Relaxed surfaces of SmNiGa2 (Cmmm)

Miller indices refer to the conventional cell with roughly a = 4.1 Å, b = 17.3 Å, c = 4.1 Å. A slab's termination, or an adsorbate's site, needn't be the most stable one. Unless it was free, the lattice is the bulk crystal's, which may come from another functional.

A (010) slab (4 Ga, 2 Ni and 2 Sm atoms), relaxed in RPBE:
8
Lattice="4.1582 0 0 0 4.2177 0 0 0 22.8623" pbc="T T F"
Ga 2.079 0 7.734
Sm 0 2.109 8.961
Ni 2.079 0 10.113
Ga 0 0 11.431
Ga 2.079 2.109 11.431
Ni 2.079 0 12.749
Sm 0 2.109 13.902
Ga 2.079 0 15.128

A (010) slab with S added as an adsorbate (8 Ga, 4 Ni, 1 S and 4 Sm atoms), relaxed in RPBE with the first 10 atoms held:
17
Lattice="4.1582 4.2177 0 -4.1582 4.2177 0 0 0 22.8623" pbc="T T F"
Ga -2.079 4.218 6.484
Ga 2.079 4.218 6.484
Sm 0 2.109 7.711
Sm 0 6.327 7.711
Ni -2.079 4.218 8.863
Ni 2.079 4.218 8.863
Ga 0 0 10.181
Ga -2.079 2.109 10.181
Ga 2.079 2.109 10.181
Ga 0 4.218 10.181
Ni -2.086 4.201 11.502
Ni 2.086 4.235 11.502
Sm 0.054 2.044 12.645
Sm -0.055 6.391 12.645
Ga -1.876 4.107 13.887
Ga 1.875 4.328 13.887
S -2.078 6.327 14.797

A (010) slab (8 Ga, 4 Ni and 4 Sm atoms), relaxed in RPBE with the first 10 atoms held:
16
Lattice="4.1582 4.2177 0 -4.1582 4.2177 0 0 0 22.8623" pbc="T T F"
Ga -2.079 4.218 6.484
Ga 2.079 4.218 6.484
Sm 0 2.109 7.711
Sm 0 6.327 7.711
Ni -2.079 4.218 8.863
Ni 2.079 4.218 8.863
Ga 0 0 10.181
Ga -2.079 2.109 10.181
Ga 2.079 2.109 10.181
Ga 0 4.218 10.181
Ni -2.099 4.219 11.505
Ni 2.099 4.216 11.505
Sm 0.002 1.996 12.642
Sm -0.002 6.44 12.642
Ga -1.765 4.211 13.865
Ga 1.765 4.224 13.865
